Relaxed surfaces of Ca4RhIn (P-1)

Miller indices refer to the conventional cell with roughly a = 8.0 Å, b = 8.4 Å, c = 6.1 Å, alpha = 102.2°, beta = 99.6°, gamma = 112.9°. A slab's termination, or an adsorbate's site, needn't be the most stable one. Unless it was free, the lattice is the bulk crystal's, which may come from another functional.

A (1-10) slab (16 Ca, 4 In and 4 Rh atoms), relaxed in r2SCAN:
24
Lattice="6.1315 0 0 -3.0261 8.5132 0 0 0 26.5376" pbc="T T F"
Ca 1.796 3.27 7.573
Ca -1.257 5.39 7.643
In 1.939 0.072 8.302
Ca 4.837 1.905 8.907
Ca 1.808 6.795 8.96
Rh 0.321 4.332 9.785
Rh 3.236 4.348 9.761
Ca 1.725 1.943 10.905
Ca -1.31 6.698 10.925
In 4.509 0.094 11.739
Ca 4.845 3.429 12.001
Ca 1.763 5.317 12.248
Ca -2.604 8.188 14.289
Ca 3.471 1.562 14.536
In 3.808 4.898 14.798
Ca 0.46 3.048 15.632
Ca 0.469 6.807 15.613
Rh 5.08 0.644 16.777
Rh 1.863 0.66 16.753
Ca 3.48 3.087 17.631
Ca 3.482 6.709 17.578
In 0.246 4.919 18.236
Ca 0.416 8.114 18.895
Ca 0.389 1.722 18.964

A (010) slab (16 Ca, 4 In and 4 Rh atoms), relaxed in r2SCAN:
24
Lattice="6.1315 0 0 -1.342 7.9186 0 0 0 27.8325" pbc="T T F"
In -0.013 0.612 7.725
Ca -0.124 3.874 7.747
Ca 2.928 5.948 8.151
Ca 2.997 1.966 8.586
Ca -0.138 6.567 9.974
Rh 4.316 4.219 10.092
Rh 1.574 4.275 10.064
Ca -0.108 1.944 10.651
Ca 2.911 6.424 11.795
Ca 2.944 2.804 12.242
Ca -0.147 4.681 12.889
In 1.251 0.085 13.031
In 3.038 4.935 14.802
Ca 4.436 0.339 14.943
Ca 1.345 2.216 15.59
Ca 0.036 6.514 16.038
Ca 4.397 3.076 17.181
Rh -0.028 0.801 17.741
Rh 2.715 0.745 17.768
Ca 3.085 6.372 17.859
Ca 1.292 3.054 19.246
Ca 0.019 6.991 19.681
Ca 4.413 1.146 20.085
In 4.302 4.408 20.108

A (1-20) slab (24 Ca, 6 In and 6 Rh atoms), relaxed in r2SCAN:
36
Lattice="6.1315 0 0 -1.6842 14.2647 0 0 0 28.225" pbc="T T F"
Ca 3.127 7.57 7.512
Ca 0.024 5.66 8.115
Ca 0.097 9.279 8.605
In -0.106 2.837 9.794
Ca 3.043 4.49 9.778
Rh 1.704 7.253 9.874
Rh 4.535 7.296 9.869
Ca 3.181 9.902 10.37
In 0.395 11.863 10.704
Ca 1.87 0.882 11.43
Ca 0.038 5.532 11.511
Ca 3.242 13.266 11.986
Ca 0.055 8.933 12.076
Ca 3.123 7.038 12.532
Ca 4.864 2.483 12.761
In 2.875 10.268 13.601
Ca 0.053 12.288 13.893
Rh 0.418 0.649 14.139
Rh 3.109 0.721 14.086
Ca 1.789 3.346 14.332
In 5.099 5.367 14.624
Ca 3.11 13.152 15.464
Ca 4.851 8.596 15.693
Ca 1.787 6.701 16.149
Ca 4.733 2.369 16.239
Ca 1.805 10.103 16.714
Ca 1.657 0.488 16.795
In 1.448 3.771 17.521
Ca 4.793 5.732 17.855
Rh 3.439 8.338 18.356
Rh 0.139 8.382 18.351
Ca -1.201 11.144 18.447
In 1.949 12.797 18.431
Ca 1.745 6.355 19.62
Ca 1.819 9.975 20.11
Ca 4.847 8.064 20.713
